Relaxed crystal structures

RbAg2VSe4 (I-42m), relaxed in r2SCAN+rVV10:
{"group": "I-42m", "cell": {"a": 6.996, "c": 8.689}, "sites": [["Rb", "2a", 0, 0, 0], ["V", "2b", 0, 0, 0.5], ["Ag", "4d", 0, 0.5, 0.25], ["Se", "8i", 0.1886, 0.1886, 0.3477]]}

RbAg2VSe4 (Pma2), relaxed in r2SCAN+rVV10:
{"group": "Pma2", "cell": {"a": 13.658, "b": 5.964, "c": 5.972}, "sites": [["V", "2a", 0, 0, 0], ["Ag", "2a", 0, 0, 0.4999], ["Ag", "2b", 0, 0.5, 0.0056], ["Se", "4d", 0.1081, 0.2124, 0.2131], ["Se", "4d", 0.1075, 0.785, 0.7856], ["Rb", "2c", 0.25, 0.284, 0.715]]}

Rb2Ni3Se4 (Fddd), relaxed in HSE06:
{"group": "Fddd", "origin": 2, "cell": {"a": 6.071, "b": 10.626, "c": 28.612}, "sites": [["Ni", "8b", 0.625, 0.125, 0.125], ["Ni", "16g", 0.125, 0.125, 0.3755], ["Rb", "16g", 0.125, 0.125, 0.2027], ["Se", "32h", 0.1217, 0.4587, 0.1783]]}
